Relaxed structures from a DFT study of an O vacancy holding one H in amorphous In-Ga-Zn oxide (In:Ga:Zn = 3:1:2)

They can include metastable forms and reference structures, such as a clean host or a free molecule. Learned potentials proposed many of the starting structures, and made any amorphous part.

A periodic cell (Ga12HIn36O95Zn24, charge +1), relaxed in r2SCAN:
168
Lattice="13.0442 0 0 0 13.0442 0 0 0 13.0442" pbc="T T T"
O 11.77 10.013 0.111
O 3.381 0.073 0.16
O 5.941 1.526 0.218
O 8.933 9.728 0.256
In 2.234 11.36 0.55
O 8.971 1.727 0.672
O 1.211 7.993 0.733
In 7.571 0.242 0.761
Ga 12.189 1.437 0.849
O 0.934 1.682 0.937
O 9.644 4.288 1.026
O 8.281 6.949 1.017
In 10.293 11.221 1.092
O 6.35 4.48 1.266
O 3.658 5.638 1.276
O 11.684 12.784 1.299
Ga 7.953 8.669 1.397
O 6.113 9 1.441
O 3.519 2.441 1.538
O 4.205 11.264 1.619
Zn 5.283 7.028 1.674
In 10.091 6.165 1.849
In 12.796 9.089 1.819
In 4.577 0.522 1.874
Ga 9.537 2.784 2.083
Zn 4.477 4.044 2.117
In 2.227 6.935 2.219
H 8.774 11.92 2.232
O 11.371 2.378 2.315
O 1.158 11.006 2.321
O 6.513 0.185 2.633
O 11.209 7.807 2.556
In 1.94 1.892 2.812
O 11.327 10.443 2.801
O 3.861 8.059 2.885
In 4.723 9.918 3.035
O 8.492 9.189 3.078
In 12.48 12.133 3.131
O 11.556 5.225 3.26
O 8.327 2.842 3.407
O 0.943 3.592 3.42
In 7.216 4.728 3.352
Ga 12.142 3.547 3.542
O 5.936 6.531 3.497
O 0.837 8.085 3.477
O 5.512 3.431 3.654
O 8.758 6.13 3.663
O 3.494 0.613 3.773
O 0.821 0.446 3.854
O 2.782 5.686 3.879
In 7.907 11.39 3.855
Zn 2.324 12.037 3.899
Zn 10.305 9.222 3.985
In 6.788 1.643 4.222
In 12.295 6.892 4.232
In 7.163 8.042 4.288
O 6.293 10.186 4.323
O 3.37 10.504 4.526
Zn 1.827 9.25 4.723
Ga 1.767 4.501 4.821
O 11.379 12.77 4.767
In 4.117 6.965 4.893
O 7.865 0.024 5.085
O 11.976 3.009 5.303
O 9.265 10.51 5.281
Zn 4.862 3.922 5.42
O 11.494 8.453 5.38
O 2.926 3.303 5.567
O 7.456 4.462 5.649
Zn 8.894 5.801 5.604
In 12.641 1.097 5.698
O 0.443 5.551 5.701
O 0.937 10.785 5.702
O 5.46 8.265 5.885
O 5.582 2.06 5.979
O 2.615 8.02 5.963
In 3.502 1.323 6.094
O 8.08 7.662 6.069
In 4.596 10.189 6.294
O 4.832 5.587 6.433
In 10.322 12.096 6.378
O 1.421 0.674 6.566
Zn 12.08 4.441 6.625
Zn 12.635 9.695 6.603
O 10.522 5.734 6.701
O 3.639 12.176 6.725
Zn 1.282 6.995 6.895
Ga 1.753 11.907 6.917
Zn 7.319 12.606 6.883
In 8.234 9.646 6.994
Zn 11.017 7.579 7.142
In 7.14 3.175 7.243
O 6.382 10.97 7.171
O 11.198 0.791 7.331
In 6.37 6.992 7.413
O 7.765 1.205 7.714
O 12.873 8.063 7.675
O 11.839 11.126 7.681
O 9.039 11.491 7.898
Zn 10.256 2.252 7.95
O 9.8 8.677 8.11
Zn 3.981 5.341 8.164
O 3.649 1.52 8.279
O 8.103 6.088 8.338
O 8.939 3.528 8.366
O 11.55 3.871 8.417
Ga 9.899 5.118 8.415
O 2.266 6.423 8.44
O 4.041 9.752 8.359
O 7.149 8.696 8.626
Zn 3.791 12.713 8.629
O 6.018 4.054 8.792
O 1.566 11.854 8.752
Zn 12.562 12.649 8.789
Zn 3.314 8.026 8.883
O 4.995 6.902 9.122
O 3.071 3.993 9.206
In 5.879 10.366 9.245
In 10.468 10.397 9.187
O 0.066 1.316 9.378
In 1.956 2.093 9.451
Ga 8.669 7.668 9.454
Zn 0.09 8.132 9.595
In 7.77 0.698 9.674
O 10.274 6.48 9.667
Zn 7.295 5.017 9.893
In 4.717 2.938 9.972
O 7.293 11.779 9.998
In 1.675 5.333 10.186
O 1.888 8.749 10.18
O 4.312 11.806 10.216
In 12.14 2.869 10.322
In 2.456 10.728 10.347
O 11.294 12.081 10.43
O 6.067 1.452 10.492
O 11.883 9.357 10.465
O 9.421 1.53 10.592
O 12.994 6.43 10.556
O 9.15 9.302 10.601
O 0.98 3.48 10.831
Zn 5.866 7.54 10.785
O 7.659 6.732 10.852
O 3.28 1.645 11.064
Ga 11.331 5.959 11.124
O 10.863 4.198 11.193
O 6.1 9.466 11.229
Ga 10.432 0.268 11.499
Zn 12.552 10.88 11.522
O 2.824 6.375 11.563
In 7.91 10.695 11.636
In 4.887 0.229 11.685
O 7.577 4.056 11.767
O 1.192 11.615 11.798
O 4.766 3.981 11.899
Zn 2.095 8.114 12.065
In 10.536 8.678 12.066
O 11.475 1.658 12.198
In 9.429 3.164 12.202
O 3.193 9.837 12.38
Ga 4.135 5.595 12.513
O 9.239 12.282 12.521
Zn 7.407 5.944 12.708
O 5.525 6.816 12.67
O 10.846 6.784 12.691
Zn 2.466 1.864 12.804
O 6.379 11.861 12.752
Ga 6.216 3.321 12.876
In 5.134 10.116 12.982

A periodic cell (Ga12HIn36O95Zn24, charge +1), relaxed in HSE06:
168
Lattice="13.0442 0 0 0 13.0442 0 0 0 13.0442" pbc="T T T"
O 11.754 10.002 0.118
O 3.383 0.065 0.162
O 5.934 1.543 0.18
O 8.923 9.73 0.261
In 2.251 11.35 0.555
In 7.546 0.265 0.747
O 8.955 1.734 0.67
O 1.223 8.004 0.748
Ga 12.169 1.432 0.852
O 0.911 1.68 0.935
O 9.657 4.282 1.027
O 8.301 6.953 1.016
In 10.285 11.21 1.094
O 6.338 4.479 1.277
O 3.666 5.662 1.28
O 11.656 12.784 1.311
Ga 7.957 8.665 1.407
O 6.116 9.002 1.434
O 3.501 2.444 1.536
O 4.213 11.256 1.616
Zn 5.295 7.027 1.682
In 12.783 9.065 1.81
In 4.563 0.535 1.862
In 10.085 6.148 1.872
Ga 9.526 2.783 2.083
Zn 4.468 4.044 2.116
In 2.242 6.953 2.227
O 11.36 2.383 2.316
O 1.169 11.023 2.314
H 8.753 11.897 2.251
O 6.489 0.238 2.599
O 11.215 7.788 2.551
In 1.921 1.875 2.796
O 11.333 10.429 2.787
O 3.869 8.064 2.904
In 4.72 9.921 3.031
O 8.49 9.155 3.094
In 12.476 12.12 3.116
O 11.597 5.227 3.251
O 8.308 2.835 3.396
O 0.95 3.564 3.439
In 7.207 4.722 3.357
Ga 12.149 3.542 3.537
O 5.955 6.547 3.51
O 0.837 8.086 3.468
O 3.466 0.608 3.725
O 5.508 3.443 3.659
O 8.778 6.061 3.656
O 0.793 0.443 3.833
O 2.781 5.691 3.877
In 7.929 11.381 3.871
Zn 2.329 12.03 3.871
Zn 10.312 9.208 3.983
In 6.767 1.653 4.209
In 12.312 6.891 4.22
In 7.127 8.078 4.308
O 6.298 10.197 4.295
O 3.388 10.505 4.534
Zn 1.848 9.241 4.73
Ga 1.777 4.497 4.816
O 11.4 12.72 4.778
In 4.115 6.964 4.902
O 7.818 0.025 5.053
O 11.969 2.986 5.291
O 9.269 10.509 5.29
Zn 4.874 3.928 5.433
O 11.507 8.432 5.376
O 2.933 3.316 5.589
Zn 8.866 5.787 5.605
In 12.644 1.08 5.666
O 7.44 4.428 5.653
O 0.446 5.535 5.695
O 0.959 10.758 5.729
O 5.448 8.284 5.879
O 5.568 2.053 5.974
O 2.6 7.982 5.953
In 3.491 1.345 6.127
O 8.064 7.671 6.061
In 4.623 10.221 6.289
O 4.842 5.607 6.44
In 10.371 12.055 6.398
O 1.418 0.658 6.53
Zn 12.069 4.431 6.604
Zn 12.657 9.677 6.625
O 10.511 5.723 6.696
O 3.649 12.197 6.718
Zn 1.275 6.97 6.906
Ga 1.77 11.906 6.91
Zn 7.336 12.611 6.862
In 8.252 9.645 7.005
Zn 11.018 7.568 7.136
In 7.138 3.159 7.25
O 6.41 10.966 7.163
O 11.223 0.773 7.316
In 6.365 7.019 7.415
O 7.748 1.197 7.728
O 12.871 8.046 7.685
O 11.857 11.11 7.709
Zn 10.286 2.255 7.911
O 9.072 11.471 7.893
O 9.806 8.671 8.117
Zn 3.986 5.362 8.176
O 3.603 1.529 8.292
O 8.949 3.516 8.328
O 8.091 6.09 8.325
O 4.079 9.765 8.334
O 11.548 3.854 8.408
Ga 9.893 5.105 8.399
O 2.272 6.436 8.457
O 7.16 8.704 8.623
Zn 3.739 12.716 8.641
O 1.604 11.864 8.75
O 6.027 4.028 8.802
Zn 12.556 12.673 8.796
Zn 3.322 8.051 8.871
O 5.005 6.924 9.117
O 3.083 4.011 9.23
In 5.893 10.378 9.239
In 10.476 10.387 9.198
O 0.076 1.335 9.399
Ga 8.672 7.659 9.442
In 1.954 2.126 9.477
Zn 0.099 8.138 9.608
In 7.745 0.702 9.681
O 10.26 6.452 9.658
Zn 7.291 5.024 9.883
In 4.712 2.948 9.987
O 7.308 11.776 9.992
In 1.685 5.355 10.197
O 1.903 8.772 10.182
O 4.299 11.807 10.223
In 12.145 2.883 10.325
In 2.453 10.742 10.368
O 11.28 12.087 10.443
O 6.021 1.425 10.452
O 12.989 6.422 10.542
O 11.88 9.36 10.474
O 9.373 1.518 10.629
O 9.155 9.31 10.607
O 0.971 3.512 10.816
O 7.662 6.737 10.836
Zn 5.881 7.561 10.787
O 3.269 1.662 11.077
Ga 11.327 5.955 11.113
O 10.865 4.189 11.198
O 6.104 9.489 11.226
Ga 10.408 0.269 11.511
Zn 12.532 10.89 11.538
O 2.822 6.377 11.583
In 7.913 10.702 11.636
In 4.867 0.235 11.68
O 7.586 4.065 11.778
O 1.192 11.582 11.82
O 4.776 4 11.898
Zn 2.117 8.126 12.075
In 10.528 8.68 12.064
O 11.461 1.652 12.2
In 9.429 3.168 12.209
O 3.217 9.843 12.392
Ga 4.144 5.608 12.52
O 9.231 12.278 12.542
Zn 7.424 5.964 12.695
O 5.537 6.817 12.664
O 10.845 6.794 12.665
O 6.377 11.876 12.74
Zn 2.462 1.866 12.821
Ga 6.218 3.34 12.878
In 5.152 10.131 12.985

A periodic cell (Ga12HIn36O95Zn24, charge -1), relaxed in r2SCAN:
168
Lattice="13.0442 0 0 0 13.0442 0 0 0 13.0442" pbc="T T T"
O 3.302 0.017 0.174
O 8.167 2.183 0.233
O 8.862 9.702 0.218
O 11.63 10.04 0.188
O 5.732 1.434 0.262
In 2.239 11.288 0.574
O 1.212 7.993 0.714
In 7.56 0.264 0.795
Ga 12.134 1.383 0.877
O 0.877 1.661 0.908
O 8.308 6.865 0.988
O 9.728 4.133 1.106
O 6.356 4.432 1.264
O 3.697 5.64 1.28
In 10.077 11.257 1.331
O 11.696 12.691 1.261
Ga 7.973 8.59 1.377
O 6.13 8.934 1.437
O 3.433 2.434 1.538
O 4.226 11.224 1.622
Zn 5.285 7.009 1.676
In 12.739 9.039 1.787
In 4.539 0.512 1.87
H 9.295 0.877 1.928
In 10.067 6.057 1.911
Ga 9.408 2.505 2.019
Zn 4.51 3.971 2.042
In 2.244 6.942 2.204
O 11.369 2.313 2.331
O 1.214 11.019 2.373
O 11.228 7.713 2.533
O 6.471 0.205 2.651
In 1.877 1.869 2.797
O 3.861 8.081 2.892
O 11.415 10.362 2.879
O 8.585 8.986 3.049
In 4.808 9.923 3.058
In 12.486 12.106 3.119
In 7.188 4.7 3.318
O 11.553 5.188 3.305
O 8.281 2.866 3.404
O 0.916 3.578 3.432
Ga 12.101 3.494 3.524
O 5.929 6.521 3.505
O 0.843 8.076 3.454
In 8.084 11.429 3.638
O 5.472 3.411 3.65
O 8.747 6.062 3.667
O 3.461 0.61 3.782
O 0.791 0.44 3.87
O 2.742 5.702 3.885
Zn 2.334 12.016 3.869
Zn 10.321 9.17 4.008
In 6.801 1.621 4.228
In 12.327 6.859 4.223
O 6.445 10.194 4.246
In 7.167 8.05 4.269
O 3.409 10.496 4.523
Zn 1.845 9.247 4.685
Ga 1.752 4.487 4.819
O 11.375 12.743 4.763
In 4.109 6.968 4.879
O 7.923 13.039 5.046
O 11.955 2.978 5.295
O 9.288 10.473 5.26
Zn 4.859 3.922 5.406
O 11.516 8.395 5.393
O 2.915 3.312 5.6
Zn 8.865 5.767 5.599
In 12.604 1.077 5.709
O 7.413 4.448 5.664
O 0.433 5.527 5.723
O 0.946 10.759 5.699
O 5.449 8.296 5.852
O 5.568 2.038 5.982
O 2.602 8.02 5.958
In 3.482 1.317 6.088
O 8.065 7.641 6.055
In 4.575 10.2 6.305
O 4.826 5.598 6.417
In 10.297 12.079 6.355
O 1.386 0.665 6.586
Zn 12.037 4.393 6.607
Zn 12.629 9.669 6.582
O 10.504 5.706 6.69
O 3.61 12.175 6.722
Zn 7.323 12.604 6.813
Zn 1.28 6.976 6.896
In 8.226 9.658 6.943
Ga 1.727 11.897 6.917
In 7.103 3.162 7.249
Zn 11.024 7.543 7.16
O 6.355 10.997 7.158
O 11.179 0.761 7.364
In 6.367 7.004 7.378
O 7.781 1.198 7.695
O 12.881 8.055 7.69
O 11.84 11.104 7.67
O 9.032 11.48 7.889
Zn 10.12 2.118 8.13
O 9.799 8.681 8.08
Zn 4.04 5.297 8.178
O 3.629 1.504 8.275
O 8.095 6.102 8.312
O 8.871 3.542 8.415
O 11.502 3.82 8.398
Ga 9.886 5.087 8.398
O 2.298 6.389 8.416
O 4.034 9.75 8.351
O 7.141 8.722 8.569
Zn 3.733 12.697 8.638
O 5.968 4.071 8.779
Zn 3.321 8.011 8.844
O 1.572 11.828 8.757
Zn 12.525 12.646 8.777
O 5.004 6.91 9.097
In 5.872 10.375 9.229
In 10.476 10.39 9.183
O 3.114 3.984 9.257
Ga 8.668 7.7 9.407
O 0.091 1.262 9.453
In 1.975 2.095 9.466
O 10.293 6.482 9.604
Zn 0.1 8.176 9.606
In 7.766 0.687 9.665
Zn 7.322 5.036 9.848
O 7.266 11.787 9.982
In 4.756 2.957 10.071
In 1.703 5.337 10.177
O 1.925 8.714 10.174
O 4.283 11.805 10.226
O 9.585 1.487 10.288
In 12.122 2.852 10.265
In 2.438 10.706 10.374
O 11.304 12.064 10.45
O 6.109 1.458 10.549
O 13.041 6.46 10.541
O 11.872 9.348 10.5
O 9.141 9.354 10.568
O 0.954 3.492 10.777
O 7.675 6.837 10.799
Zn 5.86 7.559 10.759
O 3.282 1.642 11.084
Ga 11.363 6.021 11.067
O 10.947 4.245 11.158
O 6.08 9.477 11.201
Ga 10.396 0.273 11.45
O 2.869 6.305 11.592
In 7.895 10.73 11.636
Zn 12.464 10.883 11.636
In 4.872 0.208 11.718
O 7.629 4.219 11.656
O 1.16 11.515 11.838
O 4.91 3.92 11.973
Zn 2.145 8.063 12.059
In 10.467 8.7 12.093
In 9.484 3.337 12.187
O 11.282 1.701 12.285
O 3.216 9.789 12.386
Ga 4.216 5.526 12.521
O 9.172 12.377 12.503
Zn 7.416 5.981 12.619
O 5.543 6.817 12.64
O 10.828 6.785 12.637
Zn 2.451 1.819 12.826
O 6.364 11.841 12.752
Ga 6.47 3.18 12.919
In 5.158 10.088 12.995

A periodic cell (Ga12HIn36O95Zn24, charge -1), relaxed in HSE06:
168
Lattice="13.0442 0 0 0 13.0442 0 0 0 13.0442" pbc="T T T"
O 3.312 0.013 0.168
O 5.735 1.455 0.22
O 8.179 2.2 0.245
O 8.854 9.709 0.219
O 11.615 10.025 0.197
In 2.264 11.282 0.581
O 1.217 7.991 0.726
In 7.543 0.286 0.771
Ga 12.105 1.375 0.879
O 0.848 1.659 0.899
O 8.334 6.876 0.986
O 9.729 4.141 1.153
O 6.346 4.431 1.289
O 3.705 5.663 1.28
In 10.07 11.252 1.348
O 11.677 12.685 1.279
Ga 7.981 8.595 1.387
O 6.137 8.936 1.428
O 3.415 2.439 1.53
O 4.242 11.219 1.615
Zn 5.298 7.011 1.685
In 4.534 0.538 1.844
In 12.711 8.991 1.769
H 9.279 0.865 1.937
Ga 9.391 2.5 2.046
Zn 4.494 3.976 2.046
In 10.04 6.048 1.976
In 2.258 6.957 2.213
O 11.354 2.315 2.331
O 1.25 11.057 2.374
O 11.231 7.684 2.537
O 6.451 0.251 2.607
In 1.857 1.858 2.777
O 3.866 8.089 2.904
O 11.443 10.339 2.867
O 8.592 8.942 3.065
In 4.807 9.925 3.052
In 12.501 12.085 3.108
In 7.165 4.691 3.34
O 11.564 5.187 3.331
O 8.248 2.856 3.411
O 0.921 3.569 3.424
O 0.84 8.071 3.444
Ga 12.107 3.49 3.516
O 5.936 6.537 3.519
In 8.104 11.434 3.64
O 3.445 0.618 3.732
O 5.454 3.419 3.66
O 8.733 6.016 3.685
O 0.766 0.452 3.85
Zn 2.362 12.021 3.841
O 2.746 5.704 3.881
Zn 10.331 9.178 4.017
In 6.761 1.624 4.214
In 12.341 6.858 4.224
O 6.454 10.199 4.209
In 7.146 8.074 4.281
O 3.431 10.498 4.53
Zn 1.865 9.24 4.687
Ga 1.755 4.484 4.805
O 11.405 12.684 4.777
In 4.109 6.969 4.887
O 7.859 13.041 5.003
O 11.963 2.953 5.277
O 9.288 10.482 5.268
Zn 4.852 3.923 5.423
O 11.525 8.378 5.395
O 2.906 3.316 5.608
Zn 8.826 5.762 5.623
In 12.601 1.058 5.685
O 7.393 4.419 5.676
O 0.433 5.509 5.717
O 0.967 10.726 5.728
O 5.437 8.313 5.847
O 2.584 7.981 5.941
O 5.549 2.032 5.985
In 3.461 1.333 6.117
O 8.047 7.659 6.053
In 4.608 10.232 6.296
O 4.831 5.614 6.424
In 10.356 12.031 6.38
O 1.375 0.641 6.555
Zn 12.015 4.372 6.58
Zn 12.653 9.647 6.606
O 10.492 5.694 6.684
O 3.617 12.194 6.71
Zn 7.349 12.609 6.785
Zn 1.278 6.947 6.905
Ga 1.741 11.89 6.912
In 8.243 9.661 6.954
Zn 11.026 7.528 7.161
O 6.383 10.999 7.151
In 7.093 3.152 7.259
O 11.192 0.745 7.352
In 6.359 7.034 7.382
O 7.799 1.198 7.69
O 12.881 8.033 7.7
O 11.86 11.085 7.7
O 9.064 11.464 7.886
Zn 10.073 2.066 8.146
O 9.807 8.677 8.086
Zn 4.054 5.316 8.195
O 3.573 1.507 8.278
O 8.083 6.109 8.291
O 4.071 9.762 8.322
O 8.852 3.543 8.42
O 11.479 3.799 8.381
Ga 9.885 5.066 8.382
O 2.309 6.4 8.43
O 7.152 8.732 8.566
Zn 3.688 12.698 8.645
O 5.974 4.051 8.794
Zn 3.328 8.036 8.833
O 1.608 11.83 8.757
Zn 12.505 12.675 8.786
O 5.013 6.935 9.092
In 5.883 10.378 9.222
In 10.486 10.38 9.197
O 3.131 4 9.283
Ga 8.673 7.688 9.387
O 0.097 1.281 9.474
In 1.974 2.125 9.489
O 10.285 6.455 9.584
Zn 0.112 8.184 9.617
In 7.74 0.67 9.652
Zn 7.348 5.019 9.837
O 7.274 11.773 9.973
In 4.756 2.974 10.098
O 9.575 1.426 10.227
In 12.119 2.88 10.23
In 1.719 5.359 10.184
O 1.941 8.738 10.178
O 4.268 11.807 10.232
In 2.434 10.721 10.396
O 6.065 1.424 10.487
O -0.001 6.452 10.518
O 11.873 9.35 10.507
O 11.301 12.062 10.469
O 9.146 9.364 10.571
O 0.938 3.528 10.741
O 7.684 6.834 10.776
Zn 5.88 7.575 10.756
Ga 11.366 6.023 11.044
O 3.273 1.663 11.094
O 10.952 4.241 11.164
O 6.085 9.494 11.199
Ga 10.372 0.275 11.445
O 2.872 6.307 11.609
In 7.897 10.736 11.635
In 4.86 0.215 11.705
O 7.659 4.23 11.677
Zn 12.453 10.885 11.655
O 1.164 11.484 11.866
O 4.936 3.944 11.975
Zn 2.165 8.074 12.069
In 10.457 8.708 12.087
In 9.51 3.382 12.249
O 11.233 1.702 12.298
O 3.238 9.793 12.401
Ga 4.231 5.541 12.527
O 9.152 12.385 12.508
Zn 7.442 6.015 12.601
O 5.561 6.82 12.634
O 10.831 6.803 12.593
O 6.361 11.856 12.736
Zn 2.438 1.813 12.835
Ga 6.486 3.207 12.935
In 5.176 10.1 12.995

A periodic cell (Ga12HIn36O95Zn24, charge +1), relaxed in r2SCAN:
168
Lattice="13.0442 0 0 0 13.0442 0 0 0 13.0442" pbc="T T T"
O 3.418 0.015 0.146
O 5.983 1.476 0.081
O 8.897 9.669 0.24
O 11.671 10.064 0.151
In 2.264 11.315 0.58
In 7.605 0.22 0.724
O 9.034 1.7 0.668
O 1.131 7.946 0.69
Ga 12.213 1.39 0.834
O 0.953 1.676 0.903
O 9.637 4.265 1.034
O 8.249 6.87 1.096
O 6.358 4.409 1.159
O 3.594 5.55 1.222
In 10.143 11.258 1.238
O 11.68 12.753 1.284
Ga 7.952 8.627 1.402
O 3.558 2.384 1.489
O 6.127 8.984 1.475
Zn 5.228 7.046 1.609
O 4.233 11.219 1.696
In 10.145 6.139 1.797
In 12.767 9.098 1.795
In 4.612 0.458 1.879
Ga 9.605 2.741 2.084
Zn 4.486 4.002 2.078
In 2.197 6.917 2.155
O 11.439 2.373 2.311
O 1.137 10.952 2.3
O 11.195 7.777 2.549
O 6.569 0.393 2.566
O 3.835 8.073 2.71
In 1.963 1.882 2.764
O 11.361 10.391 2.849
In 7.24 4.635 3.143
O 8.443 9.056 3.123
In 12.496 12.1 3.106
O 11.605 5.205 3.233
In 4.861 9.87 3.158
O 8.415 2.857 3.428
O 5.895 6.364 3.369
O 1.01 3.556 3.5
O 0.835 8.078 3.461
O 5.548 3.413 3.61
Ga 12.199 3.535 3.557
In 8.311 11.652 3.572
O 8.745 6.011 3.724
O 0.841 0.425 3.809
O 3.51 0.671 3.794
O 2.759 5.758 3.87
Zn 2.361 12.083 3.903
Zn 10.285 9.205 3.993
O 6.329 11.098 4.056
In 6.868 1.642 4.25
In 12.306 6.882 4.219
In 7.32 7.672 4.163
O 3.333 10.536 4.466
Zn 1.797 9.302 4.625
In 4.168 7.042 4.731
O 11.387 12.745 4.742
Ga 1.847 4.529 4.856
O 5.482 8.695 5.013
H 6.389 10.812 4.981
O 8.096 0.089 5.098
O 9.241 10.479 5.237
O 11.996 3.007 5.319
Zn 5.072 4.016 5.41
O 11.476 8.408 5.383
In 12.651 1.069 5.659
O 3.08 3.449 5.663
O 7.326 4.371 5.712
O 0.5 5.593 5.715
Zn 8.846 5.588 5.668
O 0.932 10.776 5.729
O 2.774 8.181 5.945
In 3.53 1.384 6.046
O 5.611 2.035 5.957
O 7.881 7.522 6.117
In 4.308 10.041 6.34
In 10.261 12.094 6.338
O 4.873 5.795 6.391
O 1.454 0.707 6.523
Zn 12.142 4.463 6.625
Zn 12.599 9.697 6.585
O 10.509 5.682 6.695
Zn 1.375 7.115 6.846
O 3.61 12.112 6.755
Zn 7.311 12.487 6.776
In 8.211 9.557 6.923
Ga 1.727 11.938 6.932
O 6.318 10.827 6.988
Zn 11.044 7.527 7.144
O 11.236 0.737 7.305
In 7.161 3.029 7.293
In 6.428 6.8 7.542
O 7.7 1.063 7.705
O 12.9 8.061 7.657
O 11.771 11.097 7.656
Zn 10.374 2.237 7.902
O 8.979 11.416 7.85
Zn 3.922 5.323 8.056
O 9.776 8.613 8.072
O 3.657 1.514 8.234
O 9.008 3.443 8.3
O 11.606 3.869 8.421
Ga 9.95 5.056 8.439
O 8.167 5.99 8.41
O 2.267 6.422 8.397
O 4.064 9.62 8.383
O 7.134 8.611 8.6
Zn 3.883 12.723 8.594
O 6.035 4.052 8.751
O 1.473 11.831 8.754
Zn 12.523 12.615 8.786
Zn 3.331 7.942 9.046
O 3.056 3.976 9.133
O 5.001 6.812 9.171
In 5.887 10.297 9.198
In 10.435 10.358 9.158
O 0.052 1.303 9.354
In 1.95 2.058 9.414
Ga 8.702 7.625 9.475
Zn 0.077 8.138 9.591
In 7.789 0.609 9.663
O 10.323 6.46 9.659
In 4.705 2.909 9.893
Zn 7.307 4.955 9.941
O 7.269 11.697 9.964
In 1.675 5.312 10.148
O 1.877 8.756 10.186
O 4.294 11.763 10.165
In 12.164 2.843 10.35
O 6.03 1.382 10.355
In 2.41 10.754 10.359
O 11.274 12.06 10.406
O 11.869 9.351 10.474
O 9.399 1.493 10.607
O 13.018 6.43 10.565
O 9.138 9.262 10.578
O 1.01 3.461 10.814
Zn 5.882 7.518 10.818
O 7.673 6.706 10.878
O 3.282 1.603 11.02
Ga 11.355 5.954 11.133
O 10.88 4.187 11.197
O 6.063 9.437 11.232
Ga 10.423 0.23 11.503
O 2.849 6.385 11.495
In 4.905 0.184 11.641
In 7.878 10.643 11.634
Zn 12.498 10.894 11.573
O 7.605 4.011 11.721
O 4.778 3.967 11.809
O 1.167 11.582 11.842
Zn 2.074 8.103 12.061
In 10.524 8.698 12.084
O 11.489 1.624 12.182
In 9.45 3.128 12.199
O 3.193 9.811 12.389
Ga 4.115 5.553 12.473
O 9.208 12.241 12.48
Zn 7.401 5.9 12.73
O 5.513 6.768 12.673
O 10.829 6.782 12.687
O 6.363 11.83 12.736
Zn 2.498 1.802 12.775
Ga 6.21 3.259 12.771
In 5.125 10.102 13.033
